Relaxed surfaces of ScTa3C4 (R-3m)

Miller indices refer to the conventional cell with roughly a = 3.1 Å, c = 31.0 Å. A slab's termination, or an adsorbate's site, needn't be the most stable one. Unless it was free, the lattice is the bulk crystal's, which may come from another functional.

A (01-18) slab (20 C, 5 Sc and 15 Ta atoms), relaxed in PBEsol:
40
Lattice="3.1556 0 0 0 12.6794 0 0 0 23.9615" pbc="T T F"
C 0 3.139 7.424
C 0 0.056 7.479
Sc 1.578 4.836 7.494
C 0 6.559 7.546
C 0 9.626 7.496
Ta 1.578 1.647 7.614
Ta 1.578 8.066 7.694
Ta 1.578 11.184 7.669
C 1.578 1.61 9.662
C 1.578 11.193 9.723
Ta 0 0.07 9.798
Sc 0 3.283 9.764
C 1.578 4.932 9.759
Ta 0 6.408 9.772
C 1.578 8.042 9.752
Ta 0 9.637 9.815
C 0 0.038 11.948
Ta 1.578 11.174 11.945
Sc 1.578 1.685 11.981
C 0 3.331 12.014
Ta 1.578 4.875 12.016
C 0 6.459 11.956
Ta 1.578 8.024 11.981
C 0 9.59 12.005
Ta 0 6.412 14.146
Sc 0 0.087 14.197
Ta 0 3.299 14.164
C 1.578 4.856 14.238
C 1.578 8.007 14.21
Ta 0 9.641 14.19
C 1.578 11.117 14.202
C 1.578 1.76 14.3
Ta 1.578 1.722 16.348
Ta 1.578 4.865 16.293
Ta 1.578 7.983 16.268
C 0 9.49 16.416
C 0 0.231 16.538
C 0 3.313 16.483
C 0 6.423 16.466
Sc 1.578 11.213 16.467

A (0 1 -1 11) slab (48 C, 12 Sc and 36 Ta atoms), relaxed in PBEsol:
96
Lattice="6.3111 0 0 1.5778 14.4245 0 0 0 26.6947" pbc="T T F"
Sc 6.316 0.409 7.448
C 1.526 1.81 7.772
C 4.791 1.809 7.776
Ta 3.158 3.182 8.141
Ta 6.314 3.301 8.17
C 1.579 4.784 8.203
C 4.734 4.788 8.185
Ta 3.158 6.265 8.614
Ta 6.313 6.297 8.613
C 1.577 7.822 8.657
C 4.737 7.822 8.658
Ta 3.157 9.35 9.034
Ta 6.311 9.355 9.035
C 4.734 10.848 9.066
C 1.58 10.851 9.052
Sc 3.166 12.472 9.415
Sc 6.303 12.474 9.418
C 1.58 14.156 9.572
C 4.734 14.149 9.728
Ta 1.624 1.214 9.867
Ta 4.691 1.21 9.858
C 3.158 2.826 10.167
C 6.311 2.847 10.186
Ta 1.598 4.395 10.494
Ta 4.718 4.391 10.491
C 6.312 5.946 10.644
C 3.157 5.951 10.647
Ta 1.582 7.471 10.965
Ta 4.731 7.47 10.964
C 3.156 9.007 11.053
C 6.313 9.009 11.055
Sc 1.578 10.66 11.405
Sc 4.735 10.652 11.406
C 3.157 12.273 11.654
C 6.312 12.277 11.65
Ta 1.579 13.805 11.847
Ta 4.739 13.768 11.88
C 1.568 0.916 12.116
C 4.745 0.919 12.116
Ta 3.156 2.453 12.318
Ta 6.308 2.479 12.344
C 1.574 3.997 12.647
C 4.739 4 12.644
Ta 3.156 5.562 12.846
Ta 6.315 5.573 12.865
C 1.576 7.099 13.07
C 4.736 7.1 13.067
Sc 3.154 8.73 13.349
Sc 6.312 8.729 13.346
C 1.579 10.359 13.624
C 4.731 10.359 13.627
Ta 3.151 11.885 13.83
Ta 6.311 11.897 13.849
C 1.582 13.462 14.048
C 4.728 13.459 14.051
Ta 1.58 0.555 14.351
Ta 4.733 0.581 14.377
C 3.144 2.116 14.579
C 6.321 2.118 14.578
Ta 1.577 3.653 14.848
Ta 4.728 3.691 14.815
C 3.154 5.181 15.045
C 6.31 5.185 15.04
Sc 1.578 6.799 15.29
Sc 4.732 6.807 15.288
C 3.154 8.45 15.64
C 6.311 8.451 15.642
Ta 1.574 9.988 15.73
Ta 4.736 9.989 15.731
C 6.31 11.508 16.047
C 3.155 11.512 16.051
Ta 1.557 13.064 16.201
Ta 4.749 13.068 16.204
C 1.578 0.187 16.509
C 4.731 0.208 16.528
Ta 3.198 1.824 16.837
Ta 6.265 1.82 16.827
C 4.733 3.309 16.967
C 1.575 3.303 17.122
Sc 3.163 4.985 17.277
Sc 6.3 4.987 17.28
C 1.575 6.608 17.642
C 4.732 6.611 17.629
Ta 3.156 8.104 17.66
Ta 6.31 8.109 17.661
C 1.578 9.637 18.038
C 4.73 9.636 18.036
Ta 3.154 11.161 18.082
Ta 6.308 11.194 18.081
C 1.577 12.674 18.491
C 4.733 12.671 18.509
Ta 3.153 14.158 18.525
Ta 6.309 14.277 18.554
C 3.098 1.225 18.919
C 6.362 1.224 18.923
Sc 1.573 2.625 19.247
